Relaxed point defects in AsSr3Br3 (Pm-3m)

Each is one defect in a periodic cell, named by the atoms that it adds and removes. Nearby atoms may have rearranged, and its site needn't be the most stable one. Unless it was free, the lattice is the bulk crystal's, which may come from another functional.

Se in place of one Br atom (As8Br23SeSr24, charge +1), relaxed in r2SCAN:
56
Lattice="12.506 0 0 0 12.506 0 0 0 12.506" pbc="T T T"
Sr 6.207 3.238 0.001
As 6.245 6.359 0.02
Br 3.079 9.524 0.036
Br 9.413 9.539 0.041
As 6.19 0.109 0.111
Sr 0.017 9.399 0.066
Sr 6.204 9.48 0.062
Sr 9.229 0.153 0.154
As 12.436 0.205 0.207
Sr 3.097 0.271 0.272
Se 0.797 1.869 1.861
Br 6.201 3.138 3.137
Br 3.097 6.078 3.084
Br 9.4 6.101 3.1
Sr 12.504 6.154 3.072
Sr 6.249 6.27 3.141
Sr 6.209 0.002 3.239
Br 12.488 9.157 3.178
Br 6.356 9.379 3.185
Br 3.172 11.908 3.312
Br 9.348 12.453 3.252
Sr 12.414 12.116 3.411
Br 3.097 3.083 6.071
Br 9.401 3.1 6.095
Sr 12.504 3.072 6.152
Sr 3.138 6.222 6.223
Sr 9.358 6.232 6.233
As 12.499 6.19 6.19
Sr 6.249 3.141 6.269
As 6.249 6.265 6.266
Sr 0 9.317 6.346
Sr 6.243 9.392 6.313
Br 9.394 9.362 6.3
As 6.245 0.02 6.361
Br 3.102 9.335 6.393
Sr 3.136 12.467 6.36
Sr 9.334 12.492 6.394
As 12.484 12.477 6.375
Br 12.486 3.18 9.155
Sr -0.001 6.349 9.316
Br 3.101 6.397 9.336
Sr 0.017 0.07 9.397
Br 6.358 3.186 9.378
Sr 6.242 6.313 9.392
Br 9.394 6.302 9.363
Br 6.268 9.442 9.442
Br 3.079 0.039 9.524
Br 9.413 0.048 9.539
Sr 6.206 0.062 9.481
Br 12.459 9.481 9.48
Br 3.17 3.311 11.903
Sr 12.408 3.412 12.112
Br 9.346 3.252 12.454
Sr 3.136 6.358 12.468
Sr 9.333 6.394 12.493
As 12.485 6.373 12.478

Se in place of one Br atom (As16Br47SeSr48, charge -1), relaxed in r2SCAN:
112
Lattice="12.506 12.506 0 12.506 0 -12.506 0 12.506 -12.506" pbc="T T T"
Br 12.503 9.392 -21.882
Sr 12.514 12.657 -21.881
Se 12.592 15.639 -21.878
Br 18.758 15.635 -21.883
Sr 18.758 18.765 -21.882
Br 21.886 18.76 -21.882
Br 18.772 21.891 -21.884
Br 21.865 24.951 -21.883
Sr 12.514 15.639 -18.896
As 12.508 6.256 -18.756
Br 9.375 9.38 -18.751
Sr 12.508 9.393 -18.765
Sr 9.396 12.518 -18.764
Sr 15.62 12.52 -18.764
Sr 18.758 15.636 -18.753
Br 21.886 15.636 -18.758
Sr 15.62 18.756 -18.762
As 18.764 18.762 -18.756
Sr 21.89 18.765 -18.752
Sr 18.76 21.889 -18.758
Br 15.64 9.38 -18.743
As 12.508 12.486 -18.729
Br 9.358 15.637 -18.678
Br 15.64 21.894 -18.741
Br 15.663 15.637 -18.601
Br 12.503 3.13 -15.619
Sr 12.508 6.247 -15.618
Br 9.375 6.26 -15.631
Br 15.64 6.268 -15.632
Br 6.255 9.381 -15.631
Br 12.505 9.383 -15.629
Sr 6.254 12.508 -15.63
Br 9.375 12.501 -15.627
Sr 12.508 12.52 -15.637
Br 15.64 12.494 -15.625
Sr 18.76 12.509 -15.63
Br 6.259 15.634 -15.632
Br 12.503 15.636 -15.634
Br 18.773 15.634 -15.627
Sr 12.508 18.753 -15.635
Br 15.64 18.778 -15.623
Sr 18.76 18.76 -15.629
Br 15.64 25.002 -15.634
Br 21.865 15.635 -12.564
Sr 9.396 6.248 -12.494
Sr 15.621 6.247 -12.492
As 6.252 6.255 -12.503
As 12.508 6.283 -12.526
Sr 6.254 9.381 -12.503
Br 9.375 9.385 -12.51
Sr 12.508 9.375 -12.492
Br 15.64 9.386 -12.517
Sr 18.76 9.381 -12.503
Sr 3.115 12.517 -12.495
As 6.258 12.508 -12.504
Sr 9.385 12.505 -12.506
As 12.508 12.511 -12.5
Sr 15.631 12.506 -12.506
As 18.758 12.507 -12.505
Sr 21.903 12.515 -12.496
Sr 6.252 15.634 -12.506
Br 9.38 15.634 -12.5
Sr 12.508 15.636 -12.515
Br 15.636 15.634 -12.502
Sr 18.765 15.634 -12.504
As 6.258 18.761 -12.503
Sr 9.385 18.763 -12.504
As 12.508 18.76 -12.499
Sr 15.631 18.763 -12.504
Sr 12.508 21.897 -12.491
Br 15.64 21.883 -12.517
As 12.508 24.99 -12.527
Sr 12.514 3.131 -12.354
Sr 12.514 6.115 -9.373
Br 3.13 6.256 -9.375
Sr 6.259 6.256 -9.376
Br 9.358 6.334 -9.375
Br 15.663 6.408 -9.374
Br 6.259 9.38 -9.378
Br 12.503 9.377 -9.375
Br 3.157 12.374 -9.377
Sr 6.252 12.505 -9.377
Br 9.38 12.512 -9.377
Sr 12.508 12.497 -9.376
Br 15.636 12.51 -9.377
Sr 18.765 12.508 -9.377
Br 12.507 15.637 -9.375
Br 18.741 15.635 -9.377
Sr 12.508 18.778 -9.374
As 6.252 0.002 -6.25
Sr 9.396 6.25 -6.255
Sr 6.254 9.383 -6.252
Sr 12.508 9.377 -6.258
As 6.258 12.509 -6.25
As 12.508 12.513 -6.251
Br 3.13 3.13 -6.25
Sr 6.259 3.13 -6.25
Sr 3.125 6.26 -6.246
As 6.252 6.257 -6.249
As 12.508 6.285 -6.221
Br 9.375 9.387 -6.242
Sr 9.385 12.508 -6.248
Sr 15.631 12.508 -6.249
Sr 12.508 15.637 -6.234
Sr 6.254 6.254 -3.123
Br 9.375 6.263 -3.118
Br 6.255 9.381 -3.125
Br 12.505 9.383 -3.122
Br 9.376 12.502 -3.127
Sr 12.508 12.52 -3.114
Br 3.157 3.129 -0.132
Br 9.376 9.379 -0.004
